Relaxed structures from a DFT study of these cases:
- solid Al(C4H10O)Cl3 (C4H10O has SMILES CCOCC); molecular crystal, 4 formula units per primitive cell
- gaseous Al(C4H10O)Cl3 (C4H10O has SMILES CCOCC); 4 formula units per primitive cell

They can include metastable forms, forms that only their symmetry keeps from distorting, and reference structures, such as a clean host or a free molecule. Many lattices were held, and may come from another functional.

The crystal (Al(C4H10O)Cl3), relaxed in rev-vdW-DF2 with the lattice free:
{"group": "P2_1/c", "cell": {"a": 6.886, "b": 11.112, "c": 14.068, "beta": 117.98}, "sites": [["Al", "4e", 0.0605, 0.5088, 0.2395], ["C", "4e", 0.2302, 0.7261, 0.082], ["C", "4e", 0.3355, 0.6284, 0.165], ["C", "4e", 0.3502, 0.7213, 0.3309], ["C", "4e", 0.4483, 0.1715, 0.0742], ["Cl", "4e", 0.009, 0.5312, 0.376], ["Cl", "4e", 0.2231, 0.1567, 0.7438], ["Cl", "4e", 0.2303, 0.0301, 0.4105], ["H", "4e", 0.0518, 0.712, 0.0344], ["H", "4e", 0.2189, 0.7459, 0.3506], ["H", "4e", 0.261, 0.6835, 0.618], ["H", "4e", 0.297, 0.5381, 0.1288], ["H", "4e", 0.303, 0.7226, 0.0272], ["H", "4e", 0.323, 0.1425, 0.0969], ["H", "4e", 0.3749, 0.2423, 0.0125], ["H", "4e", 0.3871, 0.7007, 0.794], ["H", "4e", 0.4848, 0.1368, 0.2883], ["H", "4e", 0.4909, 0.095, 0.0377], ["O", "4e", 0.2494, 0.6296, 0.2444]]}

A free molecule (1 Al, 4 C, 3 Cl, 10 H and 1 O atoms), relaxed in rev-vdW-DF2:
19
pbc="F F F"
H 2.435 -1.407 1.555
H 1.38 -2.249 0.39
H 0.681 -1.488 1.847
H -1.899 2.473 1.022
H -1.23 2.42 -0.632
H -0.138 2.512 0.785
H 1.396 0.797 0.947
H 2.045 -0.01 -0.511
H -2.01 0.149 0.07
H -0.935 0.185 1.49
Cl -1.503 -2.656 -1.146
Cl 1.394 -1.369 -2.826
Cl -1.739 0.409 -2.945
O -0.001 0.011 -0.365
C 1.449 -1.386 1.066
C -1.076 2.084 0.403
C 1.312 -0.088 0.301
C -1.08 0.574 0.471
Al -0.481 -0.961 -1.922
